Crystal record: RbMg2AsS (I-4m2)

This crystal was built from RbCd2AsSe (I-4m2; itself a randomly generated crystal) by replacing Se by S, then replacing Cd by Mg.

Method
GPAW relaxed the cell in PBE, with GPAW's PBE PAW data sets, plane waves to 550 eV, Gaussian smearing of 0.02 eV. That geometry also served for the hybrid r2SCAN0 (VASP) and mBJ+SOC (VASP). A copy was also relaxed with the machine-learned potential PET-MAD-S 1.6.

Computing times, on virtual CPUs of a shared server
Method | k-points | One run
PBE (GPAW) | 5×5×5 | 82 s on 2 CPUs
mBJ+SOC (VASP) | 5×5×5 | not given
r2SCAN0 (VASP) | 3×3×3 | not given
PET-MAD-S 1.6 | n/a | under 1 s on 1 CPU
One run is the wall time to compute the 5-atom cell from scratch, at fixed geometry with those k-points, plus any analysis of its bands, orbitals and charges, which differs between methods.

The formation energy's elemental references include the S8 molecule.

Structure
The crystal is tetragonal (I-4m2). Its primitive cell in extended XYZ format, in Å:
5
Lattice="0 -4.6567 0 -4.6567 0 0 2.3284 -2.3284 -7.165" pbc="T T T"
As -2.328 -2.328 0
S 0 -2.328 -3.583
Rb -2.328 -4.657 -3.583
Mg 0 -2.328 -1.21
Mg 0 -2.328 -5.955

Rb has 4 S at 3.29 Å; Mg has 2 As at 2.62 and 1 S at 2.37 Å.

Properties
Band gap (eV): PBE gives 0.86, r2SCAN0 gives 2.50, mBJ+SOC gives 1.90
Formation energy (eV/atom): PBE gives −0.801, PET-MAD-S 1.6 gives −0.993
Volume per atom (Å³): PBE gives 31.07, PET-MAD-S 1.6 gives 30.42
Harmonic-mean electron mass (m_e): PBE gives 0.161, mBJ+SOC gives 0.267
Highest TO phonon at Γ (cm⁻¹): PBE gives 397, PET-MAD-S 1.6 gives 404

In PBE the gap is indirect; the valence edge is mainly As p and S p; the conduction edge is mainly As s and Mg s. Local-orbital PBE in the program CP2K has no result, as it failed a test of convergence.

Stability
At 0 K, PBE finds almost no stiffness against one strain.